Relaxed structures: GaSb/In0.5Al0.375Ga0.125As0.75Sb0.25 on GaSb(001)

Each layer is strained to the substrate's lattice, and an alloy is one quasirandom cell.

Bulk In0.5Al0.375Ga0.125As0.75Sb0.25, strained in its (001) plane (6 Al, 12 As, 2 Ga, 8 In and 4 Sb atoms), relaxed in r2SCAN+rVV10:
32
Lattice="8.6394 0 0 0 8.6394 0 0 0 11.6922" pbc="T T T"
In 4.287 8.618 0.648
Ga 4.307 4.338 0.68
In 0.046 8.589 0.848
In 0.023 4.362 0.878
As 6.322 4.316 2.113
As 6.429 0.025 2.21
As 2.332 4.417 2.222
As 2.232 8.555 2.329
In 6.335 6.45 3.632
Al 2.327 6.457 3.645
In 2.222 2.198 3.738
In 6.419 2.216 3.703
Sb 0.089 6.367 5.074
As 8.622 2.28 5.195
As 4.229 6.461 5.216
As 4.339 2.169 5.321
Al 4.378 8.607 6.512
In 8.571 0.05 6.626
Al 4.305 4.338 6.58
Al 0.018 4.26 6.675
As 6.437 4.402 7.898
As 2.209 4.304 7.987
As 6.318 8.542 8.018
Sb 2.298 0.01 8.123
In 6.34 2.196 9.408
Ga 2.275 6.341 9.448
Al 6.332 6.427 9.356
Al 2.302 2.31 9.477
Sb 8.615 6.455 10.768
Sb 0.081 2.174 10.892
As 4.327 6.349 10.869
As 4.225 2.287 10.987

A superlattice of the two layers (7 Al, 19 As, 27 Ga, 14 In and 29 Sb atoms), relaxed in r2SCAN:
96
Lattice="8.6394 0 0 0 8.6394 0 0 0 35.8826" pbc="T T T"
Ga 0.008 0.078 0.789
Ga 0.005 4.23 0.819
Ga 4.295 4.327 0.806
Ga 4.289 8.632 0.81
Sb 2.144 0.023 2.345
Sb 6.474 0.003 2.302
Sb 2.152 4.298 2.349
Sb 6.469 4.316 2.313
Ga 6.455 2.157 3.837
Ga 2.141 6.481 3.838
Ga 6.485 6.482 3.829
Ga 2.169 2.159 3.884
Sb 4.324 2.159 5.395
Sb 8.622 2.161 5.366
Sb 4.316 6.481 5.351
Sb 8.631 6.48 5.371
Ga 8.634 0.002 6.89
Ga 4.32 4.33 6.896
Ga 8.634 4.319 6.892
Ga 4.32 8.63 6.895
Sb 2.155 4.324 8.418
Sb 6.48 4.325 8.422
Sb 2.157 8.638 8.413
Sb 6.479 8.636 8.417
Ga 2.157 2.158 9.938
Ga 6.481 2.158 9.937
Ga 2.155 6.484 9.945
Ga 6.483 6.484 9.944
Sb 4.321 2.161 11.455
Sb 8.638 2.153 11.467
Sb 4.322 6.482 11.463
Sb 8.636 6.49 11.473
Ga 4.326 0.005 12.982
Ga 8.637 0.002 13.016
Ga 4.325 4.318 12.98
Ga 8.638 4.321 12.977
Sb 2.181 0.002 14.514
Sb 6.464 0.01 14.537
Sb 2.161 4.324 14.488
Sb 6.484 4.316 14.506
Ga 2.171 2.175 16.017
Ga 2.189 6.471 16.026
Ga 6.461 6.468 16.039
Ga 6.48 2.178 16.066
Sb 0.031 2.153 17.544
Sb 0.012 6.492 17.501
Sb 4.302 2.24 17.567
Sb 4.32 6.415 17.586
In 4.312 0.021 19.239
In 0.051 4.345 19.247
Ga 4.304 4.315 19.179
In 0.04 8.62 19.284
As 6.367 4.308 20.55
As 6.478 0.034 20.732
As 2.311 4.397 20.684
As 2.197 8.574 20.82
In 6.366 6.43 22.1
Al 2.314 6.452 22.1
In 2.204 2.204 22.234
In 6.452 2.238 22.186
Sb 0.102 6.354 23.559
As 8.627 2.284 23.703
As 4.235 6.454 23.654
As 4.348 2.174 23.776
Al 4.308 4.339 25.034
Al 4.382 8.603 24.959
In 8.575 0.041 25.103
Al 0.023 4.261 25.163
As 2.22 4.304 26.448
As 6.433 4.403 26.357
As 6.312 8.539 26.476
Sb 2.311 0.009 26.583
Al 6.328 6.425 27.806
In 6.338 2.196 27.866
Al 2.31 2.314 27.934
Ga 2.287 6.336 27.904
Sb 8.615 6.446 29.203
Sb 0.084 2.178 29.341
As 4.334 6.339 29.323
As 4.227 2.294 29.446
Ga 4.313 4.342 30.844
In 4.281 8.611 30.768
In 0.007 4.367 31.021
In 0.046 8.578 30.968
As 6.423 0.014 32.31
As 6.325 4.316 32.297
As 2.315 4.424 32.366
As 2.232 8.538 32.442
In 2.21 2.181 33.832
In 6.42 2.168 33.835
Al 2.309 6.463 33.787
In 6.329 6.482 33.784
Sb 0.078 6.46 35.243
As 8.636 2.167 35.308
As 4.312 2.157 35.412
As 4.215 6.483 35.351
